Relaxed surfaces of Ni2O3 (R-3c)

Miller indices refer to the conventional cell with roughly a = 4.8 Å, c = 13.2 Å. A slab's termination, or an adsorbate's site, needn't be the most stable one. Unless it was free, the lattice is the bulk crystal's, which may come from another functional.

A (01-12) slab (12 Ni and 18 O atoms, net moment 12 μB), relaxed in r2SCAN:
30
Lattice="4.8423 0 0 0 5.2006 0 0 0 23.2062" pbc="T T F"
O 3.163 1.108 7.066
O 4.1 3.709 7.066
Ni 4.782 1.958 7.423
Ni 2.482 4.558 7.423
O 0.938 0.425 7.983
O 1.484 3.025 7.983
Ni 2.431 1.541 8.742
Ni 4.833 4.141 8.742
O 4.088 2.432 9.219
O 3.175 5.033 9.219
O 1.674 1.538 10.507
O 0.747 4.139 10.507
Ni 0.002 2.375 10.933
Ni 2.419 4.975 10.933
O 3.9 0.865 11.603
O 3.363 3.465 11.603
Ni 2.419 1.956 12.273
Ni 0.002 4.556 12.273
O 1.674 0.192 12.699
O 0.747 2.792 12.699
O 3.175 1.898 13.987
O 4.088 4.498 13.987
Ni 2.431 0.189 14.465
Ni 4.833 2.789 14.465
O 0.938 1.305 15.224
O 1.484 3.906 15.224
Ni 2.482 2.372 15.783
Ni 4.782 4.972 15.783
O 3.163 0.622 16.14
O 4.1 3.222 16.14

A (11-26) slab (28 Ni and 42 O atoms, net moment 30 μB), relaxed in r2SCAN with the first 25 atoms held:
70
Lattice="7.106 0 0 -3.2998 7.7107 0 0 0 25.3566" pbc="T T F"
O 1.278 3.588 10.735
Ni -0.476 4.358 10.699
Ni 3.077 4.358 10.699
O 2.283 0.846 10.876
O -0.012 6.208 10.876
O 4.831 0.416 11.866
O 2.536 5.778 11.866
Ni 1.742 2.266 12.043
Ni 5.295 2.266 12.043
O 3.541 3.036 12.006
Ni -0.223 7.507 12.324
Ni 3.33 7.507 12.324
O -2.022 6.737 12.361
O -0.012 1.647 12.501
O -1.017 3.995 12.501
O 2.536 1.216 13.491
O 1.531 3.565 13.491
O 0.241 6.185 13.631
Ni -1.557 5.415 13.668
Ni 1.996 5.415 13.668
Ni -0.223 2.945 13.949
Ni 3.33 2.945 13.949
O 5.084 2.176 13.986
O 3.794 4.796 14.126
O 2.789 7.144 14.126
O 1.071 6.435 6.934
O 3.03 1.211 7.15
Ni 1.25 0.546 7.208
Ni 4.737 0.522 7.221
O 4.659 5.009 7.445
O 3.26 7.69 7.413
Ni -0.618 5.821 7.534
Ni 2.944 5.817 7.522
O 5.536 2.219 7.659
O 0.993 1.873 8.602
O -0.259 4.378 8.7
O -1.268 7.202 8.662
Ni 1.474 3.659 8.808
Ni 5.04 3.681 8.752
Ni 6.343 1.23 9.032
Ni 2.823 1.191 9.055
O 4.591 0.434 9.186
O 3.273 3.048 9.175
O 2.252 5.355 9.225
O 5.805 2.635 10.228
O 4.827 4.963 10.202
O 3.535 7.602 10.324
Ni -1.82 6.826 10.423
Ni 1.742 6.811 10.42
O -0.725 4.385 15.131
O 0.214 1.597 15.161
O -1.775 6.706 15.162
Ni 5.544 0.827 15.295
Ni 1.977 0.871 15.297
O 1.8 5.358 15.545
Ni 0.048 6.097 15.553
Ni 3.583 6.069 15.59
O 3.786 0.206 15.721
O 2.743 2.615 15.748
O 3.034 7.507 16.67
O 5.325 2.081 16.902
Ni -1.341 3.967 16.927
Ni 2.009 4.02 16.886
O 3.987 4.793 16.91
Ni 0.035 1.446 17.112
Ni 3.532 1.511 17.14
O 1.755 0.8 17.177
O 0.397 3.18 17.442
O -0.096 5.71 17.437
O 1.081 5.443 17.951

A (11-20) slab (20 Ni and 30 O atoms, net moment 24 μB), relaxed in r2SCAN:
50
Lattice="5.2006 0 0 0.692 7.0722 0 0 0 25.5572" pbc="T T F"
O 3.119 5.304 7.078
O 0.802 0.714 7.224
O 4.745 2.822 7.224
Ni 4.327 1.112 7.942
Ni 1.219 2.424 7.942
Ni 4.522 4.582 7.908
Ni 1.717 6.026 7.908
O 1.177 4.229 8.535
O 5.062 6.38 8.535
O 2.773 1.768 8.806
O 0.173 1.768 9.501
O 3.793 4.23 9.665
O 2.445 6.378 9.665
Ni 2.02 4.611 10.332
Ni 4.219 5.998 10.332
Ni 1.694 1.074 10.362
Ni 3.853 2.462 10.362
O 3.461 0.703 11.078
O 2.086 2.833 11.078
O 0.519 5.304 11.275
O 3.119 5.304 11.867
O 0.851 0.689 12.063
O 4.696 2.848 12.063
Ni 4.287 1.083 12.779
Ni 1.259 2.453 12.779
Ni 4.633 4.619 12.778
Ni 1.605 5.989 12.778
O 1.197 4.225 13.495
O 5.042 6.384 13.495
O 2.773 1.768 13.69
O 0.173 1.768 14.282
O 3.807 4.239 14.479
O 2.432 6.37 14.479
Ni 1.674 1.075 15.225
Ni 3.873 2.461 15.225
Ni 2.04 4.61 15.195
Ni 4.199 5.998 15.195
O 3.447 0.694 15.892
O 2.099 2.842 15.892
O 0.519 5.304 16.057
O 3.119 5.304 16.751
O 0.831 0.693 17.022
O 4.716 2.843 17.022
Ni 4.176 1.046 17.649
Ni 1.371 2.49 17.649
Ni 4.673 4.648 17.615
Ni 1.565 5.96 17.615
O 1.148 4.25 18.333
O 5.091 6.358 18.333
O 2.773 1.768 18.479

A (0001) slab (12 Ni and 18 O atoms, net moment 12 μB), relaxed in r2SCAN:
30
Lattice="4.8423 0 0 -2.4212 4.1936 0 0 0 26.756" pbc="T T F"
Ni 0 0 7.472
O 1.771 0.029 7.896
O 3.932 1.519 7.896
O 1.561 2.645 7.896
Ni 0 2.796 8.876
Ni 2.421 1.398 8.995
O 0.809 1.536 9.996
O -1.496 2.725 9.996
O 0.686 4.127 9.996
Ni 0 0 10.877
Ni 0 2.796 11.468
O 1.474 0.06 12.327
O 4.053 1.246 12.327
O 1.736 2.887 12.327
Ni 2.421 1.398 13.258
Ni 0 0 13.498
O 3.21 0.152 14.429
O 0.947 1.338 14.429
O 3.106 2.704 14.429
Ni 0 2.796 15.288
Ni 2.421 1.398 15.879
O -0.686 1.465 16.76
O 1.496 2.867 16.76
O -0.809 4.056 16.76
Ni 0 0 17.761
Ni 0 2.796 17.88
O 0.65 1.369 18.86
O -1.561 2.946 18.86
O 0.911 4.072 18.86
Ni 2.421 1.398 19.284

A (10-14) slab (16 Ni and 24 O atoms, net moment 16 μB), relaxed in r2SCAN:
40
Lattice="4.8423 0 0 0 7.106 0 0 0 24.3319" pbc="T T F"
O 1.488 6.1 7.142
O 0.709 3.519 7.738
O 4.046 7.026 7.75
Ni 0.065 5.329 7.932
Ni 4.818 1.633 8.096
Ni 2.315 3.153 8.555
Ni 2.451 6.562 8.578
O 1.75 1.254 8.722
O 3.196 4.842 8.684
O 3.839 2.347 9.556
O 1.011 5.825 9.583
O 3.168 6.882 10.337
O 1.656 3.257 10.417
Ni 2.424 1.51 10.521
Ni 2.436 5.023 10.63
Ni 0.02 6.412 11.125
Ni 4.829 2.807 11.164
O 0.772 1.056 11.326
O 4.128 4.562 11.38
O 3.362 2.012 12.084
O 1.48 5.601 12.248
O 0.715 3.05 12.952
O 4.07 6.556 13.006
Ni 4.822 1.201 13.206
Ni 0.013 4.806 13.168
Ni 2.406 2.589 13.702
Ni 2.419 6.102 13.811
O 3.186 4.355 13.915
O 1.674 0.73 13.994
O 3.831 1.787 14.749
O 1.004 5.265 14.776
O 1.646 2.771 15.648
O 3.092 6.358 15.61
Ni 2.391 1.05 15.753
Ni 2.528 4.459 15.777
Ni 0.025 5.979 16.236
Ni 4.778 2.283 16.4
O 0.796 0.586 16.582
O 4.134 4.094 16.594
O 3.354 1.513 17.189

A (10-14) slab (16 Ni and 24 O atoms, net moment 16 μB), relaxed in r2SCAN with the first 16 atoms held:
40
Lattice="4.8423 0 0 0 7.106 0 0 0 23.5436" pbc="T T F"
Ni 0 1.236 9.802
Ni 0 4.789 9.802
Ni 2.421 2.57 10.366
Ni 2.421 6.123 10.366
O 1.684 0.771 10.589
O 3.159 4.324 10.589
O 3.896 1.776 11.378
O 0.946 5.329 11.378
O 1.684 2.782 12.166
O 3.159 6.335 12.166
Ni 2.421 0.983 12.39
Ni 2.421 4.536 12.39
Ni 0 2.317 12.954
Ni 0 5.87 12.954
O 0.737 0.518 13.177
O 4.105 4.071 13.177
O 1.682 3.21 6.95
O 3.16 6.763 6.95
Ni 2.443 1.379 7.296
Ni 2.4 4.932 7.296
Ni 0.091 2.833 7.796
Ni 4.751 6.386 7.796
O 0.658 1.015 7.854
O 4.184 4.568 7.854
O 3.424 2.075 8.761
O 1.418 5.627 8.761
O 0.753 3.028 9.637
O 4.09 6.581 9.637
O 3.402 1.517 13.93
O 1.441 5.07 13.93
O 0.766 2.547 14.803
O 4.077 6.1 14.803
Ni 0.018 0.762 14.972
Ni 4.824 4.315 14.972
Ni 2.482 2.039 15.568
Ni 2.36 5.592 15.568
O 1.635 0.32 15.783
O 3.207 3.873 15.783
O 3.891 1.256 16.382
O 0.952 4.809 16.382

A (12-32) slab (28 Ni and 42 O atoms, net moment 32 μB), relaxed in r2SCAN:
70
Lattice="7.106 0 0 2.7933 8.1327 0 0 0 25.1028" pbc="T T F"
O 7.229 6.864 7.08
O 6.381 0.11 7.488
Ni 5.526 6.404 7.711
Ni 8.962 6.402 7.764
O 1.589 2.074 7.872
Ni 4.64 0.167 8.217
O 8.352 4.697 8.159
Ni 0.957 0.474 8.261
O 3.643 6.344 8.327
O 3.795 3.673 8.592
O 5.632 8.024 8.73
O 5.812 5.091 9.018
Ni 2.035 3.291 9.145
Ni 5.587 3.176 9.216
O 8.147 6.963 9.494
O 5.082 1.395 9.563
Ni 4.058 5.111 9.74
Ni 7.58 5.181 9.828
O 7.387 3.188 9.944
O 0.488 0.473 10.139
O 2.333 4.715 10.384
O 2.471 2.027 10.489
Ni 5.186 8.13 10.645
Ni 5.846 0.101 10.743
O 4.782 3.837 10.935
O 4.572 6.344 11.098
Ni 0.775 1.943 11.29
Ni 4.214 2.046 11.343
O 4.13 0.027 11.515
O 7.072 5.413 11.648
O 6.141 1.564 11.893
O 9.086 6.966 12.056
Ni 1.863 4.928 12.255
Ni 5.321 5.051 12.262
O 1.55 0.664 12.445
O 1.244 3.143 12.657
Ni 7.372 6.89 12.841
Ni 3.723 7.013 12.847
O 3.607 4.975 13.047
O 3.759 2.244 13.21
O 5.62 6.527 13.455
O 5.769 3.781 13.588
Ni 5.685 1.762 13.759
Ni 2.018 1.865 13.812
O 8.121 5.596 14.005
O 7.91 8.103 14.168
Ni 4.053 3.706 14.359
Ni 7.507 3.81 14.457
O 7.428 1.781 14.613
O 3.254 7.226 14.719
O 2.305 3.335 14.964
O 2.512 0.62 15.159
Ni 5.112 6.76 15.274
Ni 8.635 6.829 15.363
O 4.818 2.413 15.54
O 4.546 4.977 15.609
Ni 4.312 0.631 15.887
Ni 0.758 0.517 15.958
O 6.881 6.85 16.085
O 7.061 3.916 16.373
O 6.105 0.135 16.511
Ni 1.836 3.334 16.841
O 1.943 5.596 16.775
Ni 5.259 3.64 16.886
O 4.341 7.244 16.944
O 1.204 1.733 17.231
Ni 3.731 5.539 17.339
Ni 7.167 5.536 17.392
O 3.518 3.697 17.614
O 5.464 5.077 18.023

A (11-23) slab (20 Ni and 30 O atoms, net moment 20 μB), relaxed in r2SCAN:
50
Lattice="5.2006 0 0 2.2543 8.0785 0 0 0 24.3942" pbc="T T F"
Ni 6.324 5.724 7.316
O 4.539 5.984 7.702
O 2.937 0.826 7.79
O 3.706 3.174 7.877
O 0.515 1.278 7.988
Ni 1.956 2.386 7.979
O 6.271 4.039 8.141
O 2.094 6.967 8.093
Ni 3.758 7.711 8.099
Ni 4.577 4.497 8.93
Ni 4.139 1.73 8.996
O 2.487 2.201 9.871
O 3.14 5.077 9.954
Ni 1.948 6.734 9.981
O 3.802 7.581 10.048
O 4.98 3.046 10.082
Ni 1.613 3.899 10.208
O 5.618 5.525 10.169
O 4.119 0.371 10.326
Ni 2.442 0.778 11.082
Ni 4.141 6.101 11.19
O 2.453 6.513 11.939
Ni 4.893 2.98 12.037
O 0.931 1.353 12.057
O 1.559 3.827 12.154
O 5.026 7.397 12.24
O 3.399 1.792 12.338
Ni 4.638 0.166 12.358
O 4.131 4.711 12.455
Ni 2.444 5.123 13.204
Ni 1.888 2.367 13.312
O 5.412 2.775 14.068
O 6.167 5.699 14.225
Ni 4.972 7.325 14.186
O 4.551 0.099 14.313
O 2.782 3.643 14.346
Ni 4.636 4.49 14.413
O 3.445 6.147 14.44
O 1.843 0.944 14.524
Ni 5.392 1.416 15.398
Ni 2.007 6.727 15.465
Ni 2.827 3.513 16.296
O 4.491 4.256 16.301
O 5.514 7.185 16.253
Ni 2.375 0.76 16.416
O 3.815 1.867 16.407
O 2.879 8.05 16.517
O 1.394 2.32 16.605
O 2.046 5.24 16.692
Ni 5.461 5.5 17.078

A (20-25) slab (28 Ni and 42 O atoms, net moment 32 μB), relaxed in r2SCAN:
70
Lattice="4.8423 0 0 -2.4212 11.2149 0 0 0 26.2784" pbc="T T F"
O 0.892 5.388 7.186
O 1.58 7.892 7.17
Ni 0.166 6.945 7.749
Ni 2.403 4.683 7.88
O -0.754 8.564 7.987
O 3.333 6.245 8.415
O 3.77 3.431 8.605
O 3.056 0.742 8.738
Ni 2.516 7.9 8.694
Ni -0.006 10.115 8.726
O 1.769 9.55 9.255
Ni 2.408 2.395 9.351
Ni 4.719 0.222 9.47
O 1.075 6.943 9.462
O 1.611 4.149 9.578
O 0.721 1.838 9.951
Ni -0.058 3.552 10.234
Ni 2.445 5.85 10.299
O -0.964 10.402 10.339
O -1.649 7.768 10.475
O -0.704 5.203 10.887
O 3.399 2.591 11.036
Ni 2.444 9.393 11.045
Ni 0.041 7.126 11.083
O 1.645 11.085 11.323
O 0.807 8.756 11.739
Ni -0.003 1.541 11.909
O 0.705 3.429 12.007
O 1.481 6.04 11.984
Ni 0.001 10.454 11.977
O 1.715 0.894 12.536
Ni 2.418 2.813 12.673
Ni -0.003 5.065 12.652
O -1.466 9.487 12.668
O -0.777 6.767 12.935
O 3.198 4.448 13.343
O 3.887 1.728 13.61
Ni 2.424 6.15 13.626
Ni 0.003 8.402 13.606
O 0.706 10.321 13.743
Ni 2.42 0.761 14.301
O 0.94 5.175 14.294
O 1.716 7.786 14.271
Ni 2.424 9.674 14.37
O 1.614 2.458 14.539
O 0.776 0.13 14.956
Ni -0.023 1.822 15.233
Ni 2.38 4.089 15.196
O -0.978 8.623 15.243
O 3.125 6.012 15.391
O 4.07 3.447 15.804
O 3.386 0.813 15.94
Ni -0.024 5.365 15.98
Ni 2.48 7.663 16.044
O 1.7 9.377 16.327
O 0.81 7.066 16.7
O 1.346 4.272 16.816
Ni -2.298 10.993 16.808
Ni 0.014 8.819 16.928
O 0.652 1.665 17.023
O -0.635 10.473 17.541
Ni 2.427 1.1 17.552
Ni -0.095 3.314 17.585
O -1.349 7.784 17.673
O -0.912 4.97 17.864
O 3.175 2.651 18.292
Ni 0.018 6.532 18.398
Ni 2.256 4.27 18.529
O 0.841 3.323 19.109
O 1.529 5.827 19.092

A (21-31) slab (28 Ni and 42 O atoms, net moment 29.5 μB), relaxed in r2SCAN:
70
Lattice="5.2006 0 0 -1.5624 10.8811 0 0 0 26.0538" pbc="T T F"
O 3.162 4.339 7.186
O 4.769 2.005 7.786
Ni 1.759 5.069 7.884
Ni 4.62 3.864 8.124
O 0.003 5.61 8.23
O -0.733 10.839 8.231
Ni 1.247 1.751 8.599
O 0.893 8.524 8.61
Ni 4.344 0.518 8.842
O 1.195 3.592 8.892
O 2.478 6.154 9.211
Ni -0.548 9.313 9.312
O 2.808 1.334 9.573
Ni 2.297 8.014 9.583
O 3.815 3.926 9.875
O 2.838 9.814 9.859
Ni 4.305 5.876 9.993
O 0.162 1.496 10.257
O -1.045 7.785 10.301
Ni 2.075 4.502 10.429
Ni 3.846 2.364 10.931
O 0.207 10.052 10.943
O 0.567 5.38 11.153
Ni 1.686 1.031 11.277
O 1.54 7.939 11.392
O 2.125 2.902 11.542
O 3.08 5.545 11.691
Ni 2.006 9.841 11.682
Ni -0.202 8.511 11.961
O 3.49 0.857 12.053
O 4.689 3.11 12.483
Ni 1.57 6.368 12.453
O 3.509 9.366 12.725
Ni -0.612 5.026 12.753
O 0.859 1.027 13.039
O -0.167 6.945 13.015
Ni 1.304 2.946 13.301
O 0.821 9.487 13.328
Ni 4.322 1.605 13.601
O 1.204 4.863 13.571
O 2.403 7.116 14.001
Ni -0.669 10.342 14.093
O 2.813 2.427 14.362
Ni 2.325 9.013 14.372
O 3.767 5.07 14.512
O 4.352 0.033 14.662
Ni -0.994 6.941 14.777
O 0.125 2.592 14.901
Ni 2.046 5.609 15.123
O -1.077 8.802 15.11
Ni 3.818 3.47 15.624
O 1.737 0.187 15.753
O 0.53 6.476 15.797
Ni 1.587 2.097 16.061
O 2.078 4.046 16.178
O 1.492 9.04 16.195
O 3.085 6.638 16.481
Ni 2.033 10.84 16.471
Ni -0.322 9.541 16.741
O 3.415 1.818 16.843
O -0.503 4.38 17.162
Ni 1.549 7.455 17.212
O 3.437 10.329 17.444
Ni -0.555 6.221 17.455
O 0.689 2.362 17.824
O -0.137 8.015 17.823
Ni 1.272 4.108 17.93
Ni 4.134 2.903 18.17
O 1.124 5.968 18.268
O 2.73 3.634 18.868

A (10-17) slab (24 Ni and 36 O atoms, net moment 24 μB), relaxed in r2SCAN with the first 25 atoms held:
60
Lattice="4.8423 0 0 -2.4212 10.7227 0 0 0 24.8116" pbc="T T F"
Ni 2.421 0.44 10.42
O -0.737 3.627 10.439
Ni 0 1.871 10.645
O 0.737 9.407 10.626
O 1.475 4.793 10.961
O 0.737 0.18 11.297
Ni 0 7.715 11.278
O -0.737 5.959 11.484
Ni 2.421 9.146 11.503
O 3.367 1.345 11.819
Ni 0 4.267 12.135
O 1.684 7.454 12.154
O 0.737 2.511 12.341
Ni 2.421 5.698 12.36
O -0.946 8.62 12.676
Ni 0 0.819 12.993
O 3.159 4.006 13.012
Ni 2.421 2.25 13.218
O 1.684 9.785 13.199
O 0.946 5.172 13.534
O 1.684 0.558 13.869
Ni 2.421 8.094 13.85
O 3.159 6.337 14.056
Ni 0 9.525 14.075
O 3.896 1.724 14.391
O 0.772 1.551 7.207
Ni 0 3.198 7.48
O 3.037 3.121 7.827
O 1.668 8.872 8.01
Ni 2.411 10.608 7.961
Ni 2.375 1.434 8.121
O 0.874 4.468 8.469
O -0.652 10.432 8.596
Ni 2.436 7.234 8.836
O 3.248 5.55 8.927
Ni 0.084 8.735 8.937
O 3.855 0.952 9.212
Ni 2.403 3.935 9.444
O 0.682 7.015 9.534
O 1.67 2.186 9.817
Ni -0.025 5.285 9.852
O -1.422 8.272 10.073
Ni 2.443 4.658 14.668
O 0.746 7.811 14.743
O 1.657 2.924 14.957
Ni 0.017 6.022 15.05
O -1.452 9.041 15.208
Ni 2.415 1.261 15.544
O -0.814 4.394 15.591
Ni -0.049 2.616 15.833
O 0.766 10.271 15.779
O 1.538 5.513 16.034
Ni -0.006 8.608 16.352
O 0.819 1.046 16.463
O -0.645 6.886 16.617
Ni 2.472 10.015 16.667
O 3.383 2.065 16.811
Ni 2.407 6.802 17.03
O 1.586 8.436 17.259
O -0.971 9.407 17.626
